Relaxed structures: Pd(111) on YOF(0001) (rhombohedral oxyfluoride structure)

The metal film is strained to fit the substrate, and the learned potential PET-MAD placed it. DFT then relaxed the substrate's upper half and the film's two nearest planes, with the rest of the film rigid.

The substrate's slab alone (28 F, 28 O and 28 Y atoms), relaxed in r2SCAN+rVV10:
84
Lattice="-1.893 9.8363 0 -7.572 -6.5575 0 0 0 31.354" pbc="T T F"
F -5.68 -3.28 5.5
F -7.573 -0.001 5.5
F -3.787 -0.001 5.5
F -0.001 -0.001 5.5
F -5.68 3.277 5.5
F -1.894 3.277 5.5
F -3.787 6.556 5.5
Y -7.572 -2.187 6.562
Y -3.787 -2.187 6.562
Y -5.679 1.092 6.562
Y -1.893 1.092 6.562
Y -7.572 4.37 6.562
Y -3.787 4.37 6.562
Y -1.893 7.649 6.562
O -7.573 -4.373 7.127
O -5.68 -1.094 7.127
O -1.894 -1.094 7.127
O -7.573 2.185 7.127
O -3.787 2.185 7.127
O -5.68 5.463 7.127
O -1.894 5.463 7.127
O -7.572 -2.187 8.813
O -3.786 -2.187 8.813
O -5.679 1.092 8.813
O -1.893 1.092 8.813
O -7.572 4.371 8.813
O -3.786 4.371 8.813
O -1.893 7.65 8.813
Y -7.572 -4.372 9.375
Y -5.679 -1.094 9.375
Y -1.893 -1.094 9.375
Y -7.572 2.185 9.375
Y -3.786 2.185 9.375
Y -5.679 5.464 9.375
Y -1.893 5.464 9.375
F -5.679 -3.279 10.426
F -7.572 0 10.426
F -3.786 0 10.426
F 0 0 10.426
F -5.679 3.279 10.426
F -1.893 3.279 10.426
F -3.786 6.557 10.426
F -7.572 -4.372 11.783
F -5.679 -1.093 11.783
F -1.893 -1.093 11.783
F -7.572 2.186 11.783
F -3.786 2.186 11.783
F -5.679 5.465 11.783
F -1.893 5.465 11.783
Y -5.679 -3.28 12.832
Y -7.572 -0.001 12.832
Y -3.786 -0.001 12.832
Y 0 -0.001 12.832
Y -5.679 3.278 12.832
Y -1.893 3.278 12.832
Y -3.786 6.557 12.832
O -7.572 -2.187 13.394
O -3.787 -2.187 13.394
O -5.68 1.092 13.394
O -1.893 1.092 13.394
O -7.572 4.371 13.394
O -3.787 4.371 13.394
O -1.893 7.65 13.394
O -5.68 -3.28 15.077
O -7.573 -0.001 15.077
O -3.787 -0.001 15.077
O -0.001 -0.001 15.077
O -5.68 3.278 15.077
O -1.894 3.278 15.077
O -3.787 6.556 15.077
Y -7.573 -2.187 15.643
Y -3.787 -2.187 15.643
Y -5.68 1.092 15.643
Y -1.894 1.092 15.643
Y -7.573 4.371 15.643
Y -3.787 4.371 15.643
Y -1.894 7.649 15.643
F -7.573 -4.373 16.704
F -5.68 -1.094 16.704
F -1.894 -1.094 16.704
F -7.573 2.185 16.704
F -3.787 2.185 16.704
F -5.68 5.464 16.704
F -1.894 5.464 16.704

The strained film alone (52 Pd atoms), relaxed in r2SCAN+rVV10:
52
Lattice="-1.893 9.8363 0 -7.572 -6.5575 0 0 0 31.354" pbc="T T F"
Pd -6.265 -4.628 18.981
Pd -4.663 -2.358 18.981
Pd -7.43 -2.105 18.981
Pd -3.061 -0.088 18.981
Pd -5.828 0.164 18.981
Pd -8.595 0.417 18.981
Pd -1.459 2.182 18.981
Pd -4.226 2.434 18.981
Pd -6.993 2.687 18.981
Pd -2.624 4.704 18.981
Pd -5.391 4.957 18.981
Pd -3.789 7.226 18.981
Pd -2.187 9.496 18.981
Pd -4.811 -3.956 21.229
Pd -7.577 -3.704 21.229
Pd -3.209 -1.686 21.229
Pd -5.975 -1.434 21.229
Pd -1.607 0.584 21.229
Pd -4.374 0.836 21.229
Pd -7.14 1.088 21.229
Pd -2.772 3.106 21.229
Pd -5.539 3.358 21.229
Pd -8.305 3.611 21.229
Pd -1.17 5.376 21.229
Pd -3.937 5.628 21.229
Pd -2.335 7.898 21.229
Pd -7.723 -5.3 23.441
Pd -6.121 -3.03 23.441
Pd -1.753 -1.012 23.441
Pd -4.519 -0.76 23.441
Pd -7.286 -0.508 23.441
Pd -2.918 1.51 23.441
Pd -5.684 1.762 23.441
Pd -8.451 2.014 23.441
Pd -1.316 3.78 23.441
Pd -4.082 4.032 23.441
Pd -6.849 4.284 23.441
Pd -2.481 6.302 23.441
Pd -5.247 6.554 23.441
Pd -6.267 -4.627 25.688
Pd -4.665 -2.358 25.688
Pd -7.432 -2.105 25.688
Pd -3.063 -0.088 25.688
Pd -5.83 0.165 25.688
Pd -8.597 0.417 25.688
Pd -1.461 2.182 25.688
Pd -4.228 2.434 25.688
Pd -6.995 2.687 25.688
Pd -2.626 4.704 25.688
Pd -5.393 4.957 25.688
Pd -3.791 7.227 25.688
Pd -2.189 9.496 25.688
